Relaxed structures: F-43m GaSb(100) on I4/mcm Ba3TiS5(001)

4 cells of GaSb(100) on 1 of Ba3TiS5(001), with [01-1] along [100]; the film is strained by −2.5% and −2.5% in the plane and +2.5% along its normal. The learned potential PET-MAD placed the film on the substrate, for up to three pairs of terminations. DFT then relaxed up to 6 Å on each side of the interface, with the rest of the substrate held and the rest of the film rigid, and the same atoms of each slab alone.

The interface (18 Ba, 32 Ga, 30 S, 32 Sb and 6 Ti atoms), relaxed in r2SCAN+rVV10:
118
Lattice="8.4275 0 0 0 8.4275 0 0 0 60.48" pbc="T T F"
S 3.976 4.101 7.215
Ba 3.47 6.873 7.491
Ba 1.348 3.05 7.603
S 2.66 0.915 9.355
S 1.265 5.568 9.396
S 7.304 2.8 9.542
S 5.559 7.115 9.606
Ti 0.041 4.239 10.783
Ba 4.325 4.189 10.806
Ti 4.16 8.4 10.789
Ba 8.389 0.002 11.095
S 5.363 1.309 12.148
S 1.359 3.022 12.149
S 7.19 5.414 12.218
S 2.994 7.146 12.229
S 0 0 14.283
Ba 2.854 1.36 14.283
Ba 7.067 2.854 14.283
S 4.214 4.214 14.283
Ba 1.36 5.574 14.283
Ba 5.574 7.067 14.283
S 5.47 1.257 16.391
S 1.257 2.957 16.391
S 7.171 5.47 16.391
S 2.957 7.171 16.391
Ba 0 0 17.75
Ti 4.214 0 17.75
Ti 0 4.214 17.75
Ba 4.214 4.214 17.75
S 2.957 1.257 19.109
S 7.171 2.957 19.109
S 1.257 5.47 19.109
S 5.47 7.171 19.109
S 0 0 21.217
Ba 5.574 1.36 21.217
Ba 1.36 2.854 21.217
S 4.214 4.214 21.217
Ba 7.067 5.574 21.217
Ba 2.854 7.067 21.217
S 2.986 1.271 23.271
S 7.212 2.984 23.277
S 1.341 5.417 23.348
S 5.345 7.13 23.368
Ba 8.373 0.012 24.429
Ba 4.304 4.16 24.54
Ti 0.051 4.178 24.719
Ti 4.135 0.028 24.75
S 5.512 1.337 25.918
S 7.263 5.599 25.927
S 1.338 2.9 26.09
S 2.605 7.577 26.196
Ba 1.171 5.426 27.895
S 4.046 4.476 27.98
Ba 3.476 1.455 28.164
Ga 4.899 4.851 29.974
Sb 5.092 7.337 30.844
Ga 0.843 0.834 31.07
Sb 5.285 2.521 31.073
Sb 0.995 3.349 31.06
Sb 0.919 6.742 31.153
Ga 7.073 7.09 32.61
Ga 3.186 2.887 32.652
Ga 7.27 2.912 32.721
Ga 3.165 7.068 32.655
Sb 3.055 0.765 34.231
Sb 7.293 0.752 34.237
Sb 3.088 4.976 34.249
Sb 7.257 5.028 34.252
Ga 0.959 0.769 35.808
Ga 5.173 0.769 35.808
Ga 0.959 4.983 35.808
Ga 5.173 4.983 35.808
Sb 0.959 2.876 37.373
Sb 5.173 2.876 37.373
Sb 0.959 7.09 37.373
Sb 5.173 7.09 37.373
Ga 3.066 2.876 38.938
Ga 7.28 2.876 38.938
Ga 3.066 7.09 38.938
Ga 7.28 7.09 38.938
Sb 3.066 0.769 40.503
Sb 7.28 0.769 40.503
Sb 3.066 4.983 40.503
Sb 7.28 4.983 40.503
Ga 0.959 0.769 42.068
Ga 5.173 0.769 42.068
Ga 0.959 4.983 42.068
Ga 5.173 4.983 42.068
Sb 0.959 2.876 43.633
Sb 5.173 2.876 43.633
Sb 0.959 7.09 43.633
Sb 5.173 7.09 43.633
Ga 3.066 2.876 45.198
Ga 7.28 2.876 45.198
Ga 3.066 7.09 45.198
Ga 7.28 7.09 45.198
Sb 3.066 0.769 46.762
Sb 7.28 0.769 46.762
Sb 3.066 4.983 46.762
Sb 7.28 4.983 46.762
Ga 0.959 0.769 48.327
Ga 5.173 0.769 48.327
Ga 0.959 4.983 48.327
Ga 5.173 4.983 48.327
Sb 0.959 2.889 49.882
Sb 5.171 2.863 49.882
Sb 0.958 7.077 49.882
Sb 5.172 7.103 49.882
Ga 3.066 2.875 51.487
Ga 7.279 2.873 51.489
Ga 3.065 7.087 51.489
Ga 7.28 7.089 51.487
Sb 2.705 0.769 53.12
Sb 7.655 0.767 53.127
Sb 3.442 4.98 53.127
Sb 6.919 4.983 53.12
Ga 5.181 0.767 53.271
Ga 0.967 4.981 53.271

The strained slab of F-43m GaSb(100) alone (32 Ga and 32 Sb atoms), relaxed in r2SCAN+rVV10:
64
Lattice="8.4275 0 0 0 8.4275 0 0 0 35.84" pbc="T T F"
Ga 0.938 0.753 6.757
Sb 5.151 2.437 6.83
Sb 0.938 3.284 6.831
Ga 5.152 4.967 6.756
Sb 0.938 6.65 6.831
Sb 5.152 7.498 6.83
Ga 3.045 2.86 8.494
Ga 7.258 2.86 8.494
Ga 3.045 7.074 8.494
Ga 7.258 7.074 8.494
Sb 3.029 0.753 10.09
Sb 7.274 0.753 10.09
Sb 3.061 4.967 10.09
Sb 7.242 4.967 10.089
Ga 0.938 0.752 11.654
Ga 5.152 0.752 11.654
Ga 0.938 4.966 11.654
Ga 5.152 4.966 11.654
Sb 0.938 2.859 13.219
Sb 5.152 2.859 13.219
Sb 0.938 7.073 13.219
Sb 5.152 7.073 13.219
Ga 3.045 2.859 14.784
Ga 7.258 2.859 14.784
Ga 3.045 7.073 14.784
Ga 7.258 7.073 14.784
Sb 3.045 0.752 16.349
Sb 7.258 0.752 16.349
Sb 3.045 4.966 16.349
Sb 7.258 4.966 16.349
Ga 0.938 0.752 17.914
Ga 5.152 0.752 17.914
Ga 0.938 4.966 17.914
Ga 5.152 4.966 17.914
Sb 0.938 2.859 19.478
Sb 5.152 2.859 19.478
Sb 0.938 7.073 19.478
Sb 5.152 7.073 19.478
Ga 3.045 2.859 21.043
Ga 7.258 2.859 21.043
Ga 3.045 7.073 21.043
Ga 7.258 7.073 21.043
Sb 3.045 0.752 22.608
Sb 7.258 0.752 22.608
Sb 3.045 4.966 22.608
Sb 7.258 4.966 22.608
Ga 0.938 0.752 24.173
Ga 5.152 0.752 24.173
Ga 0.938 4.966 24.173
Ga 5.152 4.966 24.173
Sb 5.15 2.846 25.728
Sb 0.937 2.872 25.728
Sb 0.936 7.06 25.728
Sb 5.151 7.086 25.728
Ga 3.045 2.858 27.332
Ga 7.257 2.856 27.334
Ga 3.043 7.07 27.334
Ga 7.258 7.072 27.332
Sb 7.634 0.75 28.973
Sb 2.684 0.752 28.966
Sb 3.42 4.963 28.973
Sb 6.897 4.966 28.966
Ga 5.159 0.75 29.117
Ga 0.945 4.964 29.117

The interface (18 Ba, 32 Ga, 30 S, 32 Sb and 6 Ti atoms), relaxed in r2SCAN+rVV10:
118
Lattice="8.4275 0 0 0 8.4275 0 0 0 61.44" pbc="T T F"
S 3.976 4.101 6.817
Ba 3.47 6.873 7.094
Ba 1.348 3.05 7.205
S 2.66 0.915 8.957
S 1.265 5.568 8.999
S 7.304 2.8 9.144
S 5.559 7.115 9.208
Ti 0.041 4.239 10.385
Ba 4.325 4.189 10.408
Ti 4.16 8.4 10.391
Ba 8.389 0.002 10.697
S 5.363 1.309 11.75
S 1.359 3.022 11.751
S 7.19 5.414 11.821
S 2.994 7.146 11.831
S 0 0 13.885
Ba 2.854 1.36 13.885
Ba 7.067 2.854 13.885
S 4.214 4.214 13.885
Ba 1.36 5.574 13.885
Ba 5.574 7.067 13.885
S 5.47 1.257 15.993
S 1.257 2.957 15.993
S 7.171 5.47 15.993
S 2.957 7.171 15.993
Ba 0 0 17.352
Ti 4.214 0 17.352
Ti 0 4.214 17.352
Ba 4.214 4.214 17.352
S 2.957 1.257 18.712
S 7.171 2.957 18.712
S 1.257 5.47 18.712
S 5.47 7.171 18.712
S 0 0 20.819
Ba 5.574 1.36 20.819
Ba 1.36 2.854 20.819
S 4.214 4.214 20.819
Ba 7.067 5.574 20.819
Ba 2.854 7.067 20.819
S 2.98 1.234 22.872
S 7.208 2.977 22.914
S 1.296 5.425 22.912
S 5.385 7.111 22.945
Ba 8.389 8.405 24.049
Ba 4.285 4.183 24.177
Ti 0.057 4.189 24.328
Ti 4.148 8.4 24.32
S 5.498 1.292 25.52
S 1.419 2.924 25.644
S 7.273 5.576 25.587
S 2.671 7.363 25.712
Ba 3.368 1.287 27.646
Ba 1.068 5.289 27.689
S 4.037 4.281 27.855
Sb 0.004 1.826 28.915
Sb 4.489 6.334 29.028
Ga 7.001 5.948 30.316
Ga 1.604 1.825 30.915
Ga 2.779 6.057 30.952
Ga 6.98 1.755 31.084
Sb 6.4 4.031 32.214
Sb 6.433 7.902 32.214
Sb 2.248 3.917 32.339
Sb 2.283 8.171 32.378
Ga 0.05 3.908 33.848
Ga 4.394 3.882 33.887
Ga 0.074 8.11 33.857
Ga 4.432 8.133 33.897
Sb 0.141 1.793 35.446
Sb 4.354 1.793 35.446
Sb 0.141 6.007 35.446
Sb 4.354 6.007 35.446
Ga 2.248 1.793 37.01
Ga 6.461 1.793 37.01
Ga 2.248 6.007 37.01
Ga 6.461 6.007 37.01
Sb 2.248 3.9 38.575
Sb 6.461 3.9 38.575
Sb 2.248 8.114 38.575
Sb 6.461 8.114 38.575
Ga 0.141 3.9 40.14
Ga 4.354 3.9 40.14
Ga 0.141 8.114 40.14
Ga 4.354 8.114 40.14
Sb 0.141 1.793 41.705
Sb 4.354 1.793 41.705
Sb 0.141 6.007 41.705
Sb 4.354 6.007 41.705
Ga 2.248 1.793 43.27
Ga 6.461 1.793 43.27
Ga 2.248 6.007 43.27
Ga 6.461 6.007 43.27
Sb 2.248 3.9 44.835
Sb 6.461 3.9 44.835
Sb 2.248 8.114 44.835
Sb 6.461 8.114 44.835
Ga 0.141 3.9 46.4
Ga 4.354 3.9 46.4
Ga 0.141 8.114 46.4
Ga 4.354 8.114 46.4
Sb 0.141 1.793 47.965
Sb 4.354 1.793 47.965
Sb 0.141 6.007 47.965
Sb 4.354 6.007 47.965
Ga 2.225 1.799 49.54
Ga 6.485 1.796 49.535
Ga 2.271 6.01 49.535
Ga 6.438 6.013 49.54
Sb 2.252 3.906 51.132
Sb 6.464 3.9 51.126
Sb 2.25 8.114 51.126
Sb 6.466 8.12 51.132
Ga 4.356 0.22 52.61
Ga 4.361 3.356 52.608
Ga 0.142 4.434 52.61
Ga 0.147 7.569 52.608
Sb 4.302 1.793 54.612
Sb 0.088 6.006 54.612

The strained slab of F-43m GaSb(100) alone (32 Ga and 32 Sb atoms), relaxed in r2SCAN+rVV10:
64
Lattice="8.4275 0 0 0 8.4275 0 0 0 40.32" pbc="T T F"
Sb 0.152 0.898 7.503
Sb 4.366 5.108 7.505
Ga 1.756 1.816 9.247
Ga 6.981 1.817 9.249
Ga 2.767 6.03 9.249
Ga 5.97 6.03 9.247
Sb 2.177 3.924 10.744
Sb 6.556 3.925 10.745
Sb 2.343 8.138 10.744
Sb 6.391 8.138 10.744
Ga 4.367 3.82 12.271
Ga 0.153 8.034 12.271
Ga 0.153 3.848 12.39
Ga 4.367 8.061 12.389
Sb 0.155 1.732 13.901
Sb 4.369 1.732 13.901
Sb 0.155 5.946 13.901
Sb 4.369 5.946 13.901
Ga 2.262 1.732 15.466
Ga 6.476 1.732 15.466
Ga 2.262 5.946 15.466
Ga 6.476 5.946 15.466
Sb 2.262 3.839 17.031
Sb 6.476 3.839 17.031
Sb 2.262 8.053 17.031
Sb 6.476 8.053 17.031
Ga 0.155 3.839 18.596
Ga 4.369 3.839 18.596
Ga 0.155 8.053 18.596
Ga 4.369 8.053 18.596
Sb 0.155 1.732 20.161
Sb 4.369 1.732 20.161
Sb 0.155 5.946 20.161
Sb 4.369 5.946 20.161
Ga 2.262 1.732 21.726
Ga 6.476 1.732 21.726
Ga 2.262 5.946 21.726
Ga 6.476 5.946 21.726
Sb 2.262 3.839 23.291
Sb 6.476 3.839 23.291
Sb 2.262 8.053 23.291
Sb 6.476 8.053 23.291
Ga 0.155 3.839 24.855
Ga 4.369 3.839 24.855
Ga 0.155 8.053 24.855
Ga 4.369 8.053 24.855
Sb 0.155 1.732 26.42
Sb 4.369 1.732 26.42
Sb 0.155 5.946 26.42
Sb 4.369 5.946 26.42
Ga 2.239 1.737 27.996
Ga 6.499 1.735 27.991
Ga 2.285 5.948 27.991
Ga 6.453 5.951 27.996
Sb 2.267 3.845 29.587
Sb 6.478 3.839 29.582
Sb 2.264 8.052 29.582
Sb 6.48 8.059 29.587
Ga 4.37 0.158 31.066
Ga 4.375 3.294 31.063
Ga 0.156 4.372 31.066
Ga 0.162 7.508 31.063
Sb 4.316 1.731 33.068
Sb 0.102 5.945 33.068
